Relaxed point defects in ZnBeO2 (Pna21)

Each is one defect in a periodic cell, named by the atoms that it adds and removes. Nearby atoms may have rearranged, and its site needn't be the most stable one. Unless it was free, the lattice is the bulk crystal's, which may come from another functional.

One O vacancy (Be32O63Zn32), relaxed in r2SCAN:
127
Lattice="0 5.966 -9.5634 0 0 -19.1267 -10.0907 -11.932 9.5634" pbc="T T T"
Be -0.422 5.094 -26.177
O -0.282 5.356 -24.615
Be -2.171 2.234 -23.91
O -2.272 2.414 -22.27
Zn -0.458 2.268 -21.573
Be -5.404 -0.744 -21.522
Zn -2.979 0.735 -21.53
Be -0.357 5.225 -21.505
O -5.297 -0.57 -19.878
O -0.254 5.394 -19.87
O -3.07 0.916 -19.555
O -0.542 2.068 -19.59
Be -7.197 -3.713 -19.126
Zn -4.591 -2.248 -19.135
Zn -2.065 -0.728 -19.137
Be -2.158 2.236 -19.117
O -7.312 -3.568 -17.501
O -2.196 2.398 -17.48
O -4.488 -2.076 -17.165
O -1.944 -0.903 -17.159
Zn -8.349 -5.216 -16.86
Zn -0.323 1.992 -16.853
Zn -5.539 -3.74 -16.747
Be -2.896 -2.249 -16.727
Be -5.4 -0.751 -16.734
Zn -2.969 0.759 -16.737
Be -0.354 5.19 -16.734
O -2.784 -2.41 -15.094
O -5.301 -0.575 -15.096
O -0.255 5.389 -15.093
O -8.141 -5.055 -14.787
O -5.604 -3.904 -14.776
O -3.085 0.912 -14.772
O -0.571 2.046 -14.786
Zn -7.124 -6.67 -14.392
Be -7.224 -3.747 -14.361
Zn -4.603 -2.258 -14.36
Be -2.154 2.234 -14.352
Zn -9.612 -8.239 -14.333
Be -4.688 -5.221 -14.345
Zn -2.102 -0.736 -14.322
O -4.784 -5.391 -12.705
O -7.314 -3.557 -12.709
O -2.265 2.415 -12.702
O -9.529 -8.026 -12.378
O -7.006 -6.877 -12.4
O -4.488 -2.069 -12.384
O -1.971 -0.915 -12.365
Be -7.916 -8.191 -11.954
Zn -8.02 -5.234 -11.977
Zn -5.507 -3.717 -11.972
Be -5.403 -0.748 -11.956
Zn -2.98 0.744 -11.963
Zn -0.451 2.254 -11.975
Be -0.353 5.215 -11.974
Be -2.886 -2.237 -11.942
O -7.822 -8.368 -10.318
O -2.776 -2.416 -10.304
O -5.306 -0.569 -10.316
O -0.242 5.411 -10.299
O -8.121 -5.044 -9.999
O -5.6 -3.896 -9.996
O -3.075 0.92 -9.993
O -0.551 2.076 -9.992
Be -9.691 -11.129 -9.778
Zn -7.109 -6.694 -9.577
Be -4.684 -5.218 -9.561
Be -7.209 -3.722 -9.566
Zn -4.591 -2.244 -9.574
Zn -2.065 -0.733 -9.573
Be -2.161 2.24 -9.558
Zn -9.625 -8.205 -9.548
O -4.776 -5.393 -7.921
O -7.319 -3.534 -7.926
O -2.261 2.413 -7.918
O -9.545 -8.056 -7.596
O -7.009 -6.881 -7.607
O -4.488 -2.07 -7.607
O -1.965 -0.913 -7.605
Be -7.938 -8.222 -7.183
Zn -8.014 -5.23 -7.191
Zn -5.501 -3.714 -7.194
Be -2.844 -2.248 -7.169
Be -5.426 -0.728 -7.172
Zn -2.984 0.728 -7.187
Zn -0.455 2.221 -7.184
O -7.826 -8.385 -5.541
O -2.779 -2.413 -5.532
O -5.301 -0.572 -5.537
O -8.12 -5.05 -5.215
O -5.599 -3.898 -5.221
O -3.077 0.913 -5.215
O -0.555 2.064 -5.212
Be -9.735 -11.181 -4.776
Zn -9.653 -8.252 -4.841
Zn -7.118 -6.716 -4.817
Be -4.691 -5.22 -4.781
Be -7.199 -3.723 -4.791
Zn -4.589 -2.245 -4.804
Zn -2.066 -0.739 -4.799
O -7.302 -3.542 -3.153
O -9.837 -11.359 -3.131
O -4.789 -5.392 -3.141
O -9.536 -8.029 -2.837
O -7.005 -6.889 -2.839
O -4.483 -2.062 -2.827
O -1.96 -0.91 -2.819
Zn -7.988 -5.234 -2.466
Be -7.929 -8.202 -2.402
Zn -5.492 -3.709 -2.41
Be -2.878 -2.233 -2.389
O -7.826 -8.364 -0.754
O -2.773 -2.401 -0.744
O -8.118 -5.039 -0.479
O -5.596 -3.895 -0.442
Be -9.726 -11.185 0.002
Zn -9.628 -8.217 -0.013
Zn -7.109 -6.691 0.002
Be -4.685 -5.216 0.001
O -9.826 -11.368 1.641
O -4.787 -5.395 1.634
O -9.554 -8.01 1.968
O -7.065 -6.822 1.967
Be -7.923 -8.173 2.396
O -7.821 -8.373 4.024
Be -9.729 -11.196 4.777
O -9.827 -11.355 6.423
